Relaxed structures: Fm-3m Al(111) on P21/c HfO2(10-1)

15 cells of Al(111) on 3 of HfO2(10-1), with [01-1] along [111]; the film is strained by +2.2% and −1.1% in the plane and −0.2% along its normal. The learned potential PET-MAD placed the film on the substrate, for up to three pairs of terminations. DFT then relaxed up to 6 Å on each side of the interface, with the rest of the substrate held and the rest of the film rigid, and the same atoms of each slab alone.

The interface (Al90Hf60O120), relaxed in r2SCAN+rVV10:
270
Lattice="5.1704 6.7011 0 -10.3409 6.7011 0 0 0 48" pbc="T T F"
O -5.58 5.865 7.396
O -0.41 5.865 7.396
O -5.58 12.566 7.396
Hf -0.172 0.942 8.333
O -1.224 2.889 8.304
Hf -5.342 7.643 8.333
Hf -0.172 7.643 8.333
O -6.394 9.59 8.304
O -1.224 9.59 8.304
O 1.231 2.549 8.517
O -3.94 9.25 8.517
O 1.231 9.25 8.517
Hf -5.08 4.399 8.712
Hf 0.091 4.399 8.712
Hf -5.08 11.1 8.712
O -9.373 6.367 9.355
O -4.202 6.368 9.355
O 0.968 6.367 9.355
O -6.844 7.423 9.563
O -1.673 7.423 9.563
O 3.497 7.423 9.563
Hf -2.427 2.687 10.002
Hf -7.597 9.388 10.002
Hf -2.427 9.388 10.002
O -6.49 4.677 10.207
O -1.319 4.677 10.207
O -6.49 11.378 10.207
O -3.838 4.205 10.544
O 1.332 4.205 10.544
O -3.838 10.906 10.544
Hf -7.963 6.146 10.756
Hf -2.792 6.146 10.756
Hf 2.378 6.146 10.756
O -8.628 8.094 11.284
O -3.457 8.094 11.284
O 1.713 8.094 11.284
O -0.878 2.514 11.477
O -6.049 9.215 11.477
O -0.878 9.215 11.477
Hf -5.387 4.398 12.121
Hf -0.217 4.398 12.121
Hf -5.387 11.099 12.121
O -6.411 6.389 12.273
O -1.241 6.389 12.273
O 3.93 6.389 12.273
O -9.086 5.922 12.542
O -3.916 5.922 12.542
O 1.255 5.922 12.542
Hf 0.209 1.22 12.648
Hf -4.961 7.921 12.648
Hf 0.209 7.921 12.648
O -4.323 3.136 13.313
O 0.848 3.136 13.313
O -4.323 9.838 13.313
O -1.737 4.235 13.476
O -6.908 10.936 13.476
O -1.737 10.936 13.476
Hf -7.542 6.173 14.11
Hf -2.371 6.173 14.11
Hf 2.799 6.173 14.11
O -1.334 1.446 14.25
O -6.504 8.147 14.25
O -1.334 8.147 14.25
O -9.007 7.668 14.513
O -3.837 7.668 14.513
O 1.334 7.668 14.513
Hf -2.799 2.941 14.653
Hf -7.97 9.642 14.653
Hf -2.799 9.642 14.653
O -3.433 4.879 15.287
O 1.737 4.879 15.287
O -3.433 11.58 15.287
O -6.018 5.977 15.45
O -0.848 5.977 15.45
O 4.323 5.977 15.45
Hf -0.214 1.214 16.084
Hf -5.384 7.915 16.084
Hf -0.214 7.915 16.084
O -1.252 3.188 16.224
O -6.422 9.889 16.224
O -1.251 9.889 16.224
O -3.919 2.709 16.487
O 1.252 2.709 16.487
O -3.919 9.41 16.487
Hf -4.956 4.683 16.627
Hf 0.214 4.683 16.627
Hf -4.956 11.385 16.627
O -9.493 6.621 17.262
O -4.323 6.621 17.262
O 0.848 6.621 17.262
O -6.908 7.72 17.424
O -1.737 7.72 17.424
O 3.433 7.72 17.424
Hf -2.371 2.956 18.059
Hf -7.542 9.657 18.059
Hf -2.371 9.657 18.059
O -6.504 4.93 18.199
O -1.334 4.93 18.199
O -6.504 11.631 18.199
O -3.837 4.452 18.462
O 1.334 4.452 18.462
O -3.837 11.153 18.462
Hf -7.97 6.426 18.602
Hf -2.799 6.426 18.602
Hf 2.371 6.426 18.602
O -8.604 8.363 19.236
O -3.433 8.363 19.236
O 1.737 8.363 19.236
O -0.848 2.761 19.399
O -6.018 9.462 19.399
O -0.848 9.462 19.399
Hf -5.384 4.698 20.033
Hf -0.214 4.698 20.033
Hf -5.385 11.399 20.033
O -6.422 6.673 20.173
O -1.251 6.673 20.173
O 3.919 6.673 20.173
O -9.089 6.194 20.436
O -3.919 6.194 20.436
O 1.252 6.194 20.436
Hf 0.214 1.467 20.576
Hf -4.956 8.168 20.576
Hf 0.214 8.168 20.576
O -4.323 3.404 21.211
O 0.848 3.404 21.211
O -4.323 10.106 21.211
O -6.908 4.503 21.373
O -1.737 4.503 21.373
O 3.433 4.503 21.373
Hf -7.548 6.431 22.024
Hf -2.369 6.431 22.028
Hf 2.782 6.434 22.023
O -1.336 1.724 22.145
O -6.5 8.404 22.152
O -1.319 8.391 22.165
O -3.826 7.931 22.4
O 1.336 7.948 22.44
O -9.005 7.951 22.418
Hf -2.791 9.911 22.528
Hf -2.795 3.227 22.552
Hf 2.371 3.223 22.552
O -3.444 5.13 23.186
O 1.697 5.129 23.183
O -3.462 11.828 23.159
O -6.031 6.254 23.392
O -0.874 6.264 23.429
O 4.264 6.295 23.399
Hf -0.202 1.49 23.989
Hf -5.363 8.172 23.98
Hf -0.189 8.17 24.009
O -1.226 3.42 24.13
O -6.391 10.09 24.111
O -1.198 10.12 24.072
O -3.861 9.649 24.385
O -3.864 2.985 24.48
O 1.303 2.98 24.46
Hf 0.185 4.948 24.634
Hf -4.97 4.967 24.601
Hf -4.999 11.663 24.567
O -9.402 6.911 25.071
O -4.202 6.892 25.13
O 0.945 6.844 25.165
O -6.726 8.002 25.484
O -1.534 8.078 25.547
O -1.534 1.363 25.556
O 3.7 5.133 25.935
Hf -2.424 10.033 25.872
Hf -2.416 3.284 25.974
O -6.532 5.144 25.977
O -1.459 5.188 25.973
Hf -7.553 9.906 25.955
O -3.847 11.446 26.236
Hf -7.958 6.585 26.427
O 1.237 4.576 26.524
O -3.932 4.726 26.494
Hf -2.746 6.739 26.48
Hf 2.442 6.674 26.476
O -8.47 8.48 27.18
O 1.803 8.615 27.15
O -3.373 8.785 27.166
Al -4.467 4.781 28.291
Al 0.958 4.342 28.354
Al -3.812 9.514 28.786
Al 1.694 8.853 28.931
Al -8.353 8.245 28.969
Al -6.472 10.298 29.048
Al -1.719 4.32 29.117
Al -7.269 5.218 29.13
Al -0.15 6.712 29.144
Al -5.652 7.382 29.093
Al -0.964 9.39 29.146
Al -4.765 12.495 29.091
Al -0.691 1.73 29.171
Al 2.783 6.214 29.303
Al -2.898 6.814 29.343
Al 0.808 2.324 31.426
Al -1.956 2.74 31.418
Al -4.712 3.184 31.441
Al -0.226 4.977 31.423
Al -5.749 5.855 31.411
Al -8.501 6.326 31.431
Al 1.463 7.242 31.45
Al -4.073 8.125 31.409
Al -6.815 8.578 31.37
Al -2.318 10.307 31.42
Al -5.05 10.778 31.413
Al 2.508 4.527 31.45
Al -3.016 5.358 31.52
Al 4.286 6.774 31.49
Al -1.289 7.646 31.48
Al -0.464 3.362 33.724
Al -3.222 3.808 33.724
Al -5.979 4.255 33.724
Al 1.259 5.595 33.724
Al -1.498 6.042 33.724
Al -4.256 6.489 33.724
Al -7.014 6.935 33.724
Al -9.771 7.382 33.724
Al 2.983 7.829 33.724
Al 0.225 8.276 33.724
Al -2.532 8.722 33.724
Al -5.29 9.169 33.724
Al -8.048 9.616 33.724
Al -3.567 11.403 33.724
Al -6.324 11.85 33.724
Al -0.694 1.723 36.014
Al 1.029 3.957 36.014
Al -1.728 4.404 36.014
Al -4.486 4.851 36.014
Al -7.243 5.297 36.014
Al 2.753 6.191 36.014
Al -0.005 6.638 36.014
Al -2.762 7.084 36.014
Al -5.52 7.531 36.014
Al -8.277 7.978 36.014
Al 1.719 8.871 36.014
Al -1.039 9.318 36.014
Al -3.796 9.765 36.014
Al -6.554 10.211 36.014
Al -4.83 12.445 36.014
Al 0.814 2.336 38.3
Al -1.944 2.783 38.3
Al -4.701 3.229 38.3
Al 2.538 4.569 38.3
Al -0.22 5.016 38.3
Al -2.978 5.463 38.3
Al -5.735 5.91 38.3
Al -8.493 6.357 38.3
Al 4.261 6.803 38.3
Al 1.503 7.25 38.3
Al -1.254 7.697 38.3
Al -4.012 8.143 38.3
Al -6.769 8.59 38.3
Al -2.288 10.377 38.3
Al -5.046 10.824 38.3
Al -0.437 3.388 40.61
Al -3.194 3.835 40.61
Al -5.952 4.282 40.61
Al 1.287 5.622 40.61
Al -1.471 6.069 40.61
Al -4.229 6.516 40.61
Al -6.986 6.962 40.61
Al -9.744 7.409 40.61
Al 3.01 7.856 40.61
Al 0.253 8.303 40.61
Al -2.505 8.749 40.61
Al -5.263 9.196 40.61
Al -8.02 9.643 40.61
Al -3.539 11.43 40.61
Al -6.297 11.877 40.61

The strained slab of Fm-3m Al(111) alone (Al90), relaxed in r2SCAN+rVV10:
90
Lattice="5.1704 6.7011 0 -10.3409 6.7011 0 0 0 25.6" pbc="T T F"
Al -0.639 1.73 6.998
Al 1.085 3.964 6.998
Al -1.673 4.41 6.998
Al -4.431 4.857 6.998
Al -7.188 5.304 6.998
Al 2.808 6.197 6.998
Al 0.05 6.644 6.998
Al -2.707 7.091 6.998
Al -5.465 7.537 6.998
Al -8.222 7.984 6.998
Al 1.774 8.878 6.998
Al -0.984 9.324 6.998
Al -3.741 9.771 6.998
Al -6.499 10.218 6.998
Al -4.775 12.451 6.998
Al 0.866 2.325 9.368
Al -1.892 2.771 9.368
Al -4.649 3.218 9.368
Al 2.589 4.558 9.368
Al -0.168 5.005 9.368
Al -2.926 5.452 9.368
Al -5.683 5.899 9.368
Al -8.441 6.345 9.368
Al 4.313 6.792 9.368
Al 1.555 7.239 9.368
Al -1.202 7.686 9.368
Al -3.96 8.132 9.368
Al -6.717 8.579 9.368
Al -2.236 10.366 9.368
Al -4.994 10.813 9.368
Al -0.396 3.378 11.654
Al -3.153 3.824 11.654
Al -5.911 4.271 11.654
Al 1.328 5.611 11.654
Al -1.43 6.058 11.654
Al -4.187 6.505 11.654
Al -6.945 6.952 11.654
Al -9.702 7.398 11.654
Al 3.051 7.845 11.654
Al 0.294 8.292 11.654
Al -2.464 8.739 11.654
Al -5.221 9.185 11.654
Al -7.979 9.632 11.654
Al -3.498 11.419 11.654
Al -6.255 11.866 11.654
Al -0.625 1.74 13.945
Al 1.098 3.973 13.945
Al -1.659 4.42 13.945
Al -4.417 4.867 13.945
Al -7.175 5.314 13.945
Al 2.822 6.207 13.945
Al 0.064 6.654 13.945
Al -2.694 7.101 13.945
Al -5.451 7.547 13.945
Al -8.209 7.994 13.945
Al 1.787 8.887 13.945
Al -0.97 9.334 13.945
Al -3.728 9.781 13.945
Al -6.485 10.228 13.945
Al -4.762 12.461 13.945
Al 0.883 2.352 16.231
Al -1.875 2.799 16.231
Al -4.633 3.245 16.231
Al 2.606 4.586 16.231
Al -0.151 5.032 16.231
Al -2.909 5.479 16.231
Al -5.667 5.926 16.231
Al -8.424 6.373 16.231
Al 4.33 6.819 16.231
Al 1.572 7.266 16.231
Al -1.185 7.713 16.231
Al -3.943 8.16 16.231
Al -6.701 8.606 16.231
Al -2.22 10.393 16.231
Al -4.977 10.84 16.231
Al -0.368 3.405 18.541
Al -3.126 3.851 18.541
Al -5.883 4.298 18.541
Al 1.355 5.638 18.541
Al -1.402 6.085 18.541
Al -4.16 6.532 18.541
Al -6.918 6.979 18.541
Al -9.675 7.425 18.541
Al 3.079 7.872 18.541
Al 0.321 8.319 18.541
Al -2.436 8.765 18.541
Al -5.194 9.212 18.541
Al -7.952 9.659 18.541
Al -3.47 11.446 18.541
Al -6.228 11.893 18.541
